Relaxed structures from a DFT study of the MnP-type NiSi(010) / 7 C atoms per nm² / MnP-type NiSi(010) junction

They can include metastable forms and reference structures, such as a clean host or a free molecule. Learned potentials proposed many of the starting structures, and made any amorphous part.

The stack (C4Ni56Si56), relaxed in r2SCAN under constraints:
116
Lattice="7.5596 0 0 0.6488 7.5317 0 0 0 37" pbc="T T F"
Si 1.579 0.156 6.5
Si 6.043 0.783 6.5
Ni 2.607 2.285 6.5
Ni 0.378 3.708 6.5
Si 5.683 3.921 6.5
Si 2.587 4.549 6.5
Ni 6.711 6.051 6.5
Ni 4.482 7.474 6.5
Ni 0 0 8.172
Si 4.123 1.502 8.172
Si 1.027 2.13 8.172
Ni 6.333 2.343 8.172
Ni 4.104 3.766 8.172
Si 0.668 5.268 8.172
Si 5.132 5.895 8.172
Ni 2.878 6.109 8.172
Si 1.579 0.156 9.844
Si 6.043 0.783 9.844
Ni 2.607 2.285 9.844
Ni 0.378 3.708 9.844
Si 5.683 3.921 9.844
Si 2.587 4.549 9.844
Ni 6.711 6.051 9.844
Ni 4.482 7.474 9.844
Ni 7.557 0.002 11.511
Si 4.129 1.502 11.513
Si 1.026 2.125 11.512
Ni 6.331 2.346 11.511
Ni 4.102 3.768 11.511
Si 0.673 5.268 11.513
Si 5.13 5.891 11.512
Ni 2.876 6.112 11.511
Si 1.576 0.156 13.184
Si 6.041 0.786 13.183
Ni 2.609 2.28 13.172
Ni 0.383 3.704 13.172
Si 5.68 3.922 13.184
Si 2.586 4.552 13.183
Ni 6.713 6.045 13.172
Ni 4.487 7.47 13.172
Ni 0.003 0.019 14.851
Si 4.128 1.507 14.865
Si 1.021 2.124 14.865
Ni 6.312 2.341 14.851
Ni 4.107 3.785 14.851
Si 0.673 5.273 14.865
Si 5.126 5.889 14.864
Ni 2.857 6.107 14.851
Ni 2.704 2.288 16.438
Ni 0.366 3.609 16.438
Ni 6.808 6.053 16.438
Ni 4.47 7.375 16.437
Si 1.669 0.285 16.456
Si 5.905 0.704 16.456
Si 5.773 4.051 16.456
Si 2.449 4.47 16.456
C 0.868 0.485 18.137
C 5.773 1.518 18.138
C 4.972 4.251 18.137
C 2.318 5.284 18.138
Si 7.537 2.081 18.199
Si 4.26 2.542 18.2
Si 4.081 5.847 18.199
Si 0.805 6.308 18.2
Ni 2.473 1.392 18.788
Ni 1.277 3.762 18.788
Ni 6.577 5.158 18.788
Ni 5.381 7.528 18.788
Ni 0.865 0.076 20.212
Ni 6.182 1.485 20.212
Ni 4.969 3.842 20.212
Ni 2.727 5.251 20.212
Si 2.822 2.969 20.334
Si 7.235 3.55 20.333
Si 6.926 6.735 20.334
Si 3.78 7.316 20.333
Si 0.207 1.583 21.879
Si 4.735 2.271 21.879
Si 4.311 5.349 21.879
Si 1.28 6.037 21.879
Ni 2.486 1.422 21.97
Ni 1.244 3.752 21.971
Ni 6.591 5.188 21.969
Ni 5.348 7.518 21.971
Ni 0.868 0.058 23.597
Ni 6.199 1.48 23.596
Si 2.787 2.984 23.603
Si 7.221 3.586 23.604
Ni 4.972 3.824 23.597
Ni 2.744 5.246 23.596
Si 6.892 6.75 23.603
Si 3.766 7.351 23.604
Ni 2.477 1.416 25.259
Si 0.223 1.63 25.259
Si 4.687 2.257 25.259
Ni 1.251 3.759 25.259
Ni 6.581 5.182 25.259
Si 4.327 5.396 25.259
Si 1.231 6.023 25.259
Ni 5.355 7.525 25.259
Ni 0.873 0.051 26.931
Ni 6.204 1.474 26.931
Si 2.767 2.976 26.931
Si 7.231 3.604 26.931
Ni 4.977 3.817 26.931
Ni 2.748 5.24 26.931
Si 6.872 6.742 26.931
Si 3.776 7.37 26.931
Ni 2.477 1.416 28.603
Si 0.223 1.63 28.603
Si 4.687 2.257 28.603
Ni 1.251 3.759 28.603
Ni 6.581 5.182 28.603
Si 4.327 5.396 28.603
Si 1.231 6.023 28.603
Ni 5.355 7.525 28.603

The stack (C4Ni56Si56), relaxed in r2SCAN under constraints:
116
Lattice="7.5596 0 0 0.6488 7.5317 0 0 0 37" pbc="T T F"
Si 1.579 0.156 6.5
Si 6.043 0.783 6.5
Ni 2.607 2.285 6.5
Ni 0.378 3.708 6.5
Si 5.683 3.921 6.5
Si 2.587 4.549 6.5
Ni 6.711 6.051 6.5
Ni 4.482 7.474 6.5
Ni 0 0 8.172
Si 4.123 1.502 8.172
Si 1.027 2.13 8.172
Ni 6.333 2.343 8.172
Ni 4.104 3.766 8.172
Si 0.668 5.268 8.172
Si 5.132 5.895 8.172
Ni 2.878 6.109 8.172
Si 1.579 0.156 9.844
Si 6.043 0.783 9.844
Ni 2.607 2.285 9.844
Ni 0.378 3.708 9.844
Si 5.683 3.921 9.844
Si 2.587 4.549 9.844
Ni 6.711 6.051 9.844
Ni 4.482 7.474 9.844
Ni 7.554 0.002 11.505
Si 4.132 1.5 11.508
Si 1.018 2.123 11.508
Ni 6.328 2.349 11.517
Ni 4.099 3.768 11.505
Si 0.677 5.266 11.508
Si 5.123 5.889 11.508
Ni 2.872 6.115 11.517
Si 1.562 0.151 13.2
Si 6.038 0.774 13.184
Ni 2.615 2.284 13.153
Ni 0.374 3.712 13.175
Si 5.667 3.917 13.2
Si 2.583 4.54 13.184
Ni 6.72 6.05 13.153
Ni 4.478 7.478 13.175
Si 1.044 2.112 14.817
Ni 6.328 2.332 14.78
Si 5.148 5.878 14.817
Ni 2.872 6.098 14.78
Ni 7.551 0.008 14.924
Si 4.098 1.513 14.868
Ni 4.096 3.774 14.924
Si 0.642 5.279 14.868
Ni 0.389 3.694 16.431
Ni 4.493 7.46 16.431
Si 5.992 0.766 16.498
Ni 2.582 2.258 16.516
Si 2.537 4.532 16.498
Ni 6.686 6.024 16.516
Si 1.379 0.231 16.694
Si 5.483 3.997 16.694
C 6.434 2.491 17.136
C 2.979 6.257 17.136
C 1.531 1.461 18.159
C 5.635 5.228 18.159
Si 7.671 2.537 18.603
Si 4.216 6.303 18.603
Ni 5.547 1.515 18.78
Si 3.286 1.754 18.8
Ni 2.092 5.281 18.78
Si 7.39 5.52 18.8
Ni 0.2 0.057 18.866
Ni 4.304 3.823 18.866
Ni 3.906 0.136 20.373
Si 2.704 3.707 20.429
Ni 0.451 3.902 20.373
Si 6.808 7.472 20.429
Ni 1.698 1.554 20.518
Si 5.824 3.034 20.48
Ni 5.802 5.32 20.518
Si 2.369 6.8 20.48
Ni 0.183 0.074 22.122
Ni 5.519 1.482 22.144
Si 3.274 1.709 22.113
Si 7.734 2.35 22.098
Ni 4.287 3.84 22.122
Ni 2.064 5.248 22.145
Si 7.379 5.475 22.113
Si 4.278 6.116 22.098
Ni 3.913 0.134 23.793
Ni 1.681 1.556 23.781
Si 5.817 3.061 23.789
Si 2.714 3.672 23.791
Ni 0.457 3.899 23.793
Ni 5.785 5.322 23.781
Si 2.362 6.826 23.789
Si 6.819 7.438 23.791
Ni 0.188 0.07 25.454
Ni 5.518 1.493 25.454
Si 3.265 1.706 25.454
Si 7.728 2.334 25.454
Ni 4.292 3.836 25.454
Ni 2.063 5.259 25.454
Si 7.369 5.472 25.454
Si 4.273 6.099 25.454
Ni 3.915 0.128 27.126
Ni 1.685 1.551 27.126
Si 5.809 3.053 27.126
Si 2.713 3.68 27.126
Ni 0.459 3.894 27.126
Ni 5.79 5.316 27.126
Si 2.353 6.819 27.126
Si 6.817 7.446 27.126
Ni 0.188 0.07 28.798
Ni 5.518 1.493 28.798
Si 3.265 1.706 28.798
Si 7.728 2.334 28.798
Ni 4.292 3.836 28.798
Ni 2.063 5.259 28.798
Si 7.369 5.472 28.798
Si 4.273 6.099 28.798

The stack (C4Ni56Si56), relaxed in r2SCAN under constraints:
116
Lattice="7.5596 0 0 0.6488 7.5317 0 0 0 37" pbc="T T F"
Si 1.579 0.156 6.5
Si 6.043 0.783 6.5
Ni 2.607 2.285 6.5
Ni 0.378 3.708 6.5
Si 5.683 3.921 6.5
Si 2.587 4.549 6.5
Ni 6.711 6.051 6.5
Ni 4.482 7.474 6.5
Ni 0 0 8.172
Si 4.123 1.502 8.172
Si 1.027 2.13 8.172
Ni 6.333 2.343 8.172
Ni 4.104 3.766 8.172
Si 0.668 5.268 8.172
Si 5.132 5.895 8.172
Ni 2.878 6.109 8.172
Si 1.579 0.156 9.844
Si 6.043 0.783 9.844
Ni 2.607 2.285 9.844
Ni 0.378 3.708 9.844
Si 5.683 3.921 9.844
Si 2.587 4.549 9.844
Ni 6.711 6.051 9.844
Ni 4.482 7.474 9.844
Ni 7.557 0.003 11.508
Si 4.122 1.497 11.513
Si 1.023 2.132 11.514
Ni 6.33 2.35 11.511
Ni 4.102 3.764 11.504
Si 0.673 5.267 11.515
Si 5.128 5.892 11.512
Ni 2.876 6.11 11.511
Si 1.578 0.153 13.176
Si 6.017 0.79 13.169
Ni 2.608 2.268 13.174
Ni 0.386 3.719 13.184
Si 5.678 3.934 13.182
Si 2.594 4.526 13.172
Ni 6.708 6.045 13.168
Ni 4.492 7.468 13.184
Ni 7.508 0.013 14.813
Si 0.995 2.12 14.848
Ni 6.316 2.368 14.826
Ni 2.915 6.077 14.799
Si 4.126 1.53 14.886
Ni 4.13 3.769 14.886
Si 0.659 5.312 14.891
Si 5.166 5.874 14.904
Si 1.658 0.116 16.295
Ni 0.478 3.685 16.42
Si 2.575 4.503 16.429
Ni 4.504 7.449 16.415
Si 5.943 0.753 16.474
Ni 2.569 2.23 16.474
Si 5.822 3.935 16.516
Ni 6.728 6.034 16.55
Si 0.529 1.841 18.007
C 1.778 7.527 18.086
C 6.237 1.671 18.158
C 5.666 3.064 18.247
C 3.113 4.823 18.162
Si 3.844 3.154 18.43
Si 3.568 6.563 18.396
Si 7.786 6.664 18.636
Ni 6.847 4.653 18.721
Ni 5.683 7.464 18.679
Ni 1.616 3.564 18.777
Ni 2.727 1.226 18.867
Ni 6.602 1.078 20.226
Ni 5.36 3.457 20.307
Ni 3.163 4.931 20.262
Si 5.385 5.759 20.269
Ni 1.877 7.201 20.337
Si 4.353 1.355 20.416
Si 0.861 5.025 20.37
Si 1.187 2.011 20.453
Si 6.823 2.661 21.94
Si 3.413 6.425 21.948
Ni 2.749 1.175 22.013
Si 3.786 3.369 21.951
Ni 6.85 4.944 22.023
Si 7.871 7.09 21.959
Ni 5.622 7.272 22.023
Ni 1.528 3.529 22.083
Ni 1.903 7.216 23.647
Ni 6.581 1.11 23.658
Si 4.333 1.35 23.661
Si 1.208 1.937 23.678
Ni 5.361 3.457 23.659
Ni 3.131 4.881 23.671
Si 0.873 5.123 23.673
Si 5.313 5.717 23.671
Ni 2.747 1.177 25.324
Si 6.87 2.679 25.324
Si 3.774 3.306 25.324
Ni 1.521 3.52 25.324
Ni 6.851 4.943 25.324
Si 3.415 6.445 25.324
Si 7.878 7.072 25.324
Ni 5.625 7.286 25.324
Ni 6.58 1.119 26.996
Si 4.326 1.332 26.996
Si 1.23 1.96 26.996
Ni 5.353 3.462 26.996
Ni 3.124 4.885 26.996
Si 0.871 5.098 26.996
Si 5.334 5.726 26.996
Ni 1.898 7.228 26.996
Ni 2.747 1.177 28.668
Si 6.87 2.679 28.668
Si 3.774 3.306 28.668
Ni 1.521 3.52 28.668
Ni 6.851 4.943 28.668
Si 3.415 6.445 28.668
Si 7.878 7.072 28.668
Ni 5.625 7.286 28.668

The stack (C4Ni56Si56), relaxed in r2SCAN under constraints:
116
Lattice="7.5596 0 0 0.6488 7.5317 0 0 0 37" pbc="T T F"
Si 1.579 0.156 6.5
Si 6.043 0.783 6.5
Ni 2.607 2.285 6.5
Ni 0.378 3.708 6.5
Si 5.683 3.921 6.5
Si 2.587 4.549 6.5
Ni 6.711 6.051 6.5
Ni 4.482 7.474 6.5
Ni 0 0 8.172
Si 4.123 1.502 8.172
Si 1.027 2.13 8.172
Ni 6.333 2.343 8.172
Ni 4.104 3.766 8.172
Si 0.668 5.268 8.172
Si 5.132 5.895 8.172
Ni 2.878 6.109 8.172
Si 1.579 0.156 9.844
Si 6.043 0.783 9.844
Ni 2.607 2.285 9.844
Ni 0.378 3.708 9.844
Si 5.683 3.921 9.844
Si 2.587 4.549 9.844
Ni 6.711 6.051 9.844
Ni 4.482 7.474 9.844
Ni 7.547 0.006 11.506
Si 4.135 1.508 11.507
Si 1.023 2.126 11.504
Ni 6.332 2.351 11.504
Ni 4.109 3.768 11.518
Si 0.66 5.271 11.515
Si 5.137 5.893 11.519
Ni 2.876 6.11 11.518
Si 1.568 0.174 13.159
Si 6.031 0.816 13.207
Ni 2.602 2.269 13.178
Ni 0.385 3.688 13.177
Si 5.711 3.922 13.189
Si 2.581 4.519 13.151
Ni 6.702 6.056 13.191
Ni 4.49 7.49 13.159
Ni 2.905 6.129 14.724
Ni 4.14 3.79 14.822
Si 0.674 5.261 14.836
Ni 8.169 7.521 14.776
Si 4.124 1.535 14.857
Si 0.994 2.098 14.874
Si 5.159 5.971 14.924
Ni 6.307 2.333 14.97
Si 2.564 4.499 16.311
Si 1.695 0.11 16.392
Ni 4.012 0.086 16.548
Ni 2.545 2.219 16.513
Ni 0.416 3.684 16.47
Si 5.695 3.98 16.532
Ni 6.749 6.083 16.577
Si 6.202 0.957 16.871
C 0.714 7.261 17.252
C 2.855 5.262 17.974
C 4.872 3.725 18.209
Si 3.792 1.838 18.371
Ni 3.375 7.152 18.522
Si 0.807 2.904 18.61
Ni 6.792 4.558 18.615
Si 1.149 5.882 18.57
Si 5.462 6.491 18.551
C 3.804 4.551 18.774
Ni 0.533 0.702 18.93
Ni 5.973 2.202 18.928
Ni 4.259 0.646 20.339
Ni 2.147 2.171 20.36
Si 6.552 0.558 20.541
Si 3.172 4.276 20.54
Ni 0.922 4.524 20.52
Ni 6.253 5.99 20.627
Si 2.657 7.424 20.588
Si 6.309 3.709 20.675
Si 3.686 2.25 22.078
Si 0.644 2.944 22.147
Si 4.704 6.697 22.129
Ni 0.622 0.701 22.233
Ni 5.942 2.07 22.217
Ni 4.728 4.409 22.201
Ni 2.513 5.839 22.177
Si 7.845 6.097 22.186
Ni 4.332 0.725 23.831
Ni 2.126 2.153 23.832
Si 3.152 4.245 23.847
Ni 6.222 5.919 23.836
Si 2.803 7.411 23.849
Si 6.586 0.505 23.863
Si 6.266 3.654 23.856
Ni 0.905 4.497 23.855
Ni 0.627 0.663 25.51
Ni 5.958 2.086 25.51
Si 3.704 2.299 25.51
Si 0.608 2.926 25.51
Ni 4.731 4.429 25.51
Ni 2.502 5.851 25.51
Si 7.808 6.065 25.51
Si 4.712 6.692 25.51
Si 6.608 0.507 27.182
Ni 4.354 0.721 27.182
Ni 2.125 2.143 27.182
Si 6.248 3.646 27.182
Si 3.152 4.273 27.182
Ni 0.898 4.486 27.182
Ni 6.229 5.909 27.182
Si 2.793 7.411 27.182
Ni 0.627 0.663 28.854
Ni 5.958 2.086 28.854
Si 3.704 2.299 28.854
Si 0.608 2.926 28.854
Ni 4.731 4.429 28.854
Ni 2.502 5.851 28.854
Si 7.808 6.065 28.854
Si 4.712 6.692 28.854

The stack (C4Ni55Si55), relaxed in r2SCAN under constraints:
114
Lattice="7.5596 0 0 0.6488 7.5317 0 0 0 37" pbc="T T F"
Si 1.579 0.156 6.5
Si 6.043 0.783 6.5
Ni 2.607 2.285 6.5
Ni 0.378 3.708 6.5
Si 5.683 3.921 6.5
Si 2.587 4.549 6.5
Ni 6.711 6.051 6.5
Ni 4.482 7.474 6.5
Ni 0 0 8.172
Si 4.123 1.502 8.172
Si 1.027 2.13 8.172
Ni 6.333 2.343 8.172
Ni 4.104 3.766 8.172
Si 0.668 5.268 8.172
Si 5.132 5.895 8.172
Ni 2.878 6.109 8.172
Si 1.579 0.156 9.844
Si 6.043 0.783 9.844
Ni 2.607 2.285 9.844
Ni 0.378 3.708 9.844
Si 5.683 3.921 9.844
Si 2.587 4.549 9.844
Ni 6.711 6.051 9.844
Ni 4.482 7.474 9.844
Ni 7.552 0.008 11.51
Si 4.138 1.495 11.509
Si 1.016 2.125 11.496
Ni 6.324 2.344 11.519
Ni 4.107 3.764 11.507
Si 0.668 5.277 11.507
Si 5.132 5.886 11.518
Ni 2.873 6.112 11.52
Ni 2.615 2.296 13.145
Si 1.56 0.205 13.184
Si 6.043 0.782 13.213
Ni 0.382 3.701 13.151
Si 5.688 3.883 13.211
Si 2.598 4.539 13.176
Ni 6.712 6.039 13.175
Ni 4.476 7.468 13.167
Si 4.116 1.509 14.81
Si 0.735 5.285 14.808
Si 5.101 5.845 14.826
Ni 2.85 6.134 14.756
Ni 7.556 0.065 14.874
Si 1.084 2.203 14.873
Ni 6.346 2.289 14.94
Ni 4.123 3.741 14.884
Ni 6.74 5.932 16.278
Ni 4.256 7.429 16.288
Si 5.802 3.885 16.498
Si 1.448 0.387 16.592
Ni 2.712 2.373 16.56
Ni 0.58 3.815 16.564
Si 2.765 4.732 16.597
Si 6.249 0.69 16.832
C 4.496 0.9 17.634
C 7.106 6.691 18.109
Si 0.905 5.435 18.221
Ni 2.919 6.446 18.191
C 4.721 7.225 18.36
Si 1.331 2.603 18.453
Si 4.369 2.555 18.491
Ni 6.618 3.038 18.477
Ni 0.259 0.6 18.619
C 5.822 6.346 18.718
Si 5.916 4.773 19.849
Si 1.932 0.683 20.121
Ni 2.855 2.896 20.143
Ni 0.627 4.292 20.144
Si 2.82 5.175 20.066
Ni 4.176 0.666 20.235
Si 6.365 1.561 20.202
Ni 7.06 6.814 20.302
Ni 4.434 4.494 21.634
Ni 0.328 0.652 21.815
Si 4.447 2.231 21.812
Si 1.318 2.764 21.831
Si 0.994 5.888 21.785
Si 5.428 6.583 21.821
Ni 3.172 6.745 21.831
Ni 6.64 3.048 21.89
Si 5.959 4.612 23.445
Ni 4.148 0.619 23.482
Si 1.89 0.816 23.467
Si 6.359 1.448 23.475
Ni 2.928 2.952 23.473
Ni 0.683 4.374 23.482
Si 2.909 5.195 23.466
Ni 7.024 6.717 23.472
Ni 0.312 0.671 25.139
Si 4.436 2.173 25.139
Si 1.34 2.8 25.139
Ni 6.645 3.014 25.139
Ni 4.416 4.436 25.139
Si 0.98 5.939 25.139
Si 5.444 6.566 25.139
Ni 3.19 6.779 25.139
Ni 4.145 0.613 26.811
Si 1.891 0.826 26.811
Si 6.355 1.454 26.811
Ni 2.919 2.956 26.811
Ni 0.69 4.379 26.811
Si 5.995 4.592 26.811
Si 2.9 5.219 26.811
Ni 7.023 6.722 26.811
Ni 0.312 0.671 28.483
Si 4.436 2.173 28.483
Si 1.34 2.8 28.483
Ni 6.645 3.014 28.483
Ni 4.416 4.436 28.483
Si 0.98 5.939 28.483
Si 5.444 6.566 28.483
Ni 3.19 6.779 28.483

The stack (C4Ni56Si56), relaxed in r2SCAN under constraints:
116
Lattice="7.5596 0 0 0.6488 7.5317 0 0 0 37" pbc="T T F"
Si 1.579 0.156 6.5
Si 6.043 0.783 6.5
Ni 2.607 2.285 6.5
Ni 0.378 3.708 6.5
Si 5.683 3.921 6.5
Si 2.587 4.549 6.5
Ni 6.711 6.051 6.5
Ni 4.482 7.474 6.5
Ni 0 0 8.172
Si 4.123 1.502 8.172
Si 1.027 2.13 8.172
Ni 6.333 2.343 8.172
Ni 4.104 3.766 8.172
Si 0.668 5.268 8.172
Si 5.132 5.895 8.172
Ni 2.878 6.109 8.172
Si 1.579 0.156 9.844
Si 6.043 0.783 9.844
Ni 2.607 2.285 9.844
Ni 0.378 3.708 9.844
Si 5.683 3.921 9.844
Si 2.587 4.549 9.844
Ni 6.711 6.051 9.844
Ni 4.482 7.474 9.844
Ni 7.558 0.004 11.508
Si 4.124 1.492 11.529
Si 1.024 2.121 11.504
Ni 6.332 2.337 11.516
Ni 4.1 3.765 11.507
Si 0.67 5.271 11.503
Si 5.126 5.905 11.517
Ni 2.873 6.125 11.518
Si 1.583 0.182 13.2
Si 6.07 0.767 13.193
Ni 2.591 2.293 13.158
Ni 0.385 3.711 13.17
Si 5.692 3.915 13.153
Si 2.543 4.563 13.158
Ni 6.728 6.036 13.174
Ni 4.495 7.467 13.221
Ni 4.048 3.79 14.747
Si 4.152 1.565 14.81
Ni 6.367 2.375 14.82
Si 5.12 5.779 14.811
Ni 2.844 6.086 14.839
Ni 0.055 0.014 14.892
Si 1.068 2.232 14.94
Si 0.644 5.267 14.904
Ni 4.475 7.417 16.223
Si 6.075 0.724 16.371
Si 1.64 0.278 16.518
Ni 2.738 2.339 16.52
Si 5.743 3.807 16.546
Ni 6.587 5.978 16.463
Ni 0.441 3.802 16.622
Si 2.586 4.613 16.606
C 4.228 3.301 17.558
C 6.431 1.349 18.131
Ni 2.886 6.332 18.193
Si 5.157 6.881 18.26
C 4.033 2.143 18.437
Si 0.34 0.33 18.716
C 5.093 1.165 18.664
Si 1.093 4.845 18.693
Ni 2.278 1.41 18.867
Ni 7.592 2.774 18.879
Ni 6.441 5.148 18.894
Si 4.248 4.57 18.952
Si 1.639 2.938 20.445
Ni 6.128 1.299 20.473
Ni 3.915 2.714 20.466
Si 6.137 3.593 20.514
Ni 2.665 5.035 20.475
Ni 8.115 6.461 20.461
Si 2.785 7.325 20.469
Si 5.905 6.651 20.615
Si 0.134 0.492 22.114
Si 4.583 1.152 22.124
Ni 7.648 2.749 22.146
Si 4.204 4.259 22.133
Ni 4.217 6.531 22.122
Ni 2.33 1.351 22.165
Si 1.127 4.867 22.154
Ni 6.44 5.084 22.244
Ni 6.167 1.263 23.81
Ni 3.927 2.693 23.822
Si 1.67 2.915 23.818
Si 6.127 3.507 23.845
Ni 2.711 5.037 23.822
Ni 8.046 6.466 23.816
Si 5.778 6.699 23.823
Si 2.69 7.303 23.81
Si 0.119 0.491 25.486
Si 4.582 1.118 25.486
Ni 2.328 1.332 25.486
Ni 7.659 2.755 25.486
Si 4.223 4.257 25.486
Si 1.127 4.884 25.486
Ni 6.433 5.098 25.486
Ni 4.204 6.52 25.486
Ni 6.161 1.274 27.158
Ni 3.932 2.697 27.158
Si 1.679 2.91 27.158
Si 6.142 3.538 27.158
Ni 2.706 5.04 27.158
Ni 8.036 6.463 27.158
Si 5.783 6.676 27.158
Si 2.687 7.303 27.158
Si 0.119 0.491 28.83
Si 4.582 1.118 28.83
Ni 2.328 1.332 28.83
Ni 7.659 2.755 28.83
Si 4.223 4.257 28.83
Si 1.127 4.884 28.83
Ni 6.433 5.098 28.83
Ni 4.204 6.52 28.83

The stack (C4Ni58Si58), relaxed in r2SCAN under constraints:
120
Lattice="7.5596 0 0 0.6488 7.5317 0 0 0 37" pbc="T T F"
Si 1.579 0.156 6.5
Si 6.043 0.783 6.5
Ni 2.607 2.285 6.5
Ni 0.378 3.708 6.5
Si 5.683 3.921 6.5
Si 2.587 4.549 6.5
Ni 6.711 6.051 6.5
Ni 4.482 7.474 6.5
Ni 0 0 8.172
Si 4.123 1.502 8.172
Si 1.027 2.13 8.172
Ni 6.333 2.343 8.172
Ni 4.104 3.766 8.172
Si 0.668 5.268 8.172
Si 5.132 5.895 8.172
Ni 2.878 6.109 8.172
Si 1.579 0.156 9.844
Si 6.043 0.783 9.844
Ni 2.607 2.285 9.844
Ni 0.378 3.708 9.844
Si 5.683 3.921 9.844
Si 2.587 4.549 9.844
Ni 6.711 6.051 9.844
Ni 4.482 7.474 9.844
Ni 0.013 0.004 11.523
Si 4.116 1.509 11.514
Si 1.031 2.115 11.509
Ni 6.328 2.336 11.508
Ni 4.091 3.776 11.512
Si 0.702 5.265 11.493
Si 5.116 5.904 11.504
Ni 2.873 6.12 11.523
Ni 0.372 3.694 13.137
Ni 6.765 6.052 13.109
Si 1.579 0.142 13.225
Si 6.041 0.767 13.178
Ni 2.593 2.293 13.186
Si 5.68 3.905 13.163
Si 2.562 4.57 13.221
Ni 4.466 7.5 13.198
Si 5.179 5.869 14.666
Ni 6.308 2.309 14.783
Ni 4.092 3.805 14.833
Si 4.026 1.56 14.935
Si 1.039 2.222 14.898
Si 0.67 5.229 14.871
Ni 0.685 7.526 14.889
Ni 2.899 6.066 14.971
Si 5.962 0.729 16.438
Ni 6.634 5.974 16.433
Ni 4.514 7.326 16.398
Si 1.681 0.345 16.495
Ni 7.759 3.676 16.485
Si 5.579 3.805 16.525
Ni 2.512 2.666 16.676
C 3.456 5.16 16.695
C 4.798 5.451 17.311
C 2.489 4.713 17.633
Si 0.741 5.27 17.999
Ni 8.164 7.53 18.034
Si 4.023 1.444 18.053
Si 0.919 2.104 18.147
Ni 6.215 2.28 18.094
C 4.86 5.437 18.746
Si 3.155 4.624 19.421
Si 5.576 3.826 19.628
Si 1.522 0.091 19.697
Si 5.951 0.673 19.686
Ni 2.56 2.234 19.719
Ni 7.793 3.67 19.688
Ni 6.608 5.946 19.687
Ni 4.427 7.241 19.699
Si 4.051 1.389 21.325
Si 0.94 2.069 21.307
Ni 4.057 3.671 21.349
Si 0.633 5.169 21.305
Ni 2.816 5.997 21.295
Ni 6.245 2.238 21.369
Ni 8.132 7.429 21.364
Si 5.1 5.801 21.458
Si 1.515 0.061 22.996
Si 5.973 0.685 23.025
Ni 2.536 2.191 22.991
Ni 0.32 3.611 23.008
Si 5.627 3.818 23.025
Si 2.515 4.459 22.984
Ni 4.411 7.386 23.026
Ni 6.676 5.953 23.07
Si 4.056 1.416 24.685
Si 0.97 2.037 24.677
Ni 6.271 2.248 24.685
Ni 4.034 3.676 24.682
Si 0.631 5.163 24.686
Si 5.059 5.795 24.695
Ni 2.812 6.019 24.673
Ni 8.153 7.437 24.681
Si 1.518 0.06 26.35
Si 5.982 0.688 26.35
Ni 2.546 2.19 26.35
Ni 0.316 3.613 26.35
Si 5.622 3.826 26.35
Si 2.526 4.453 26.35
Ni 6.65 5.956 26.35
Ni 4.421 7.379 26.35
Si 4.062 1.407 28.022
Si 0.966 2.034 28.022
Ni 6.272 2.248 28.022
Ni 4.043 3.67 28.022
Si 0.607 5.173 28.022
Si 5.07 5.8 28.022
Ni 2.817 6.013 28.022
Ni 8.147 7.436 28.022
Si 1.518 0.06 29.694
Si 5.982 0.688 29.694
Ni 2.546 2.19 29.694
Ni 0.316 3.613 29.694
Si 5.622 3.826 29.694
Si 2.526 4.453 29.694
Ni 6.65 5.956 29.694
Ni 4.421 7.379 29.694
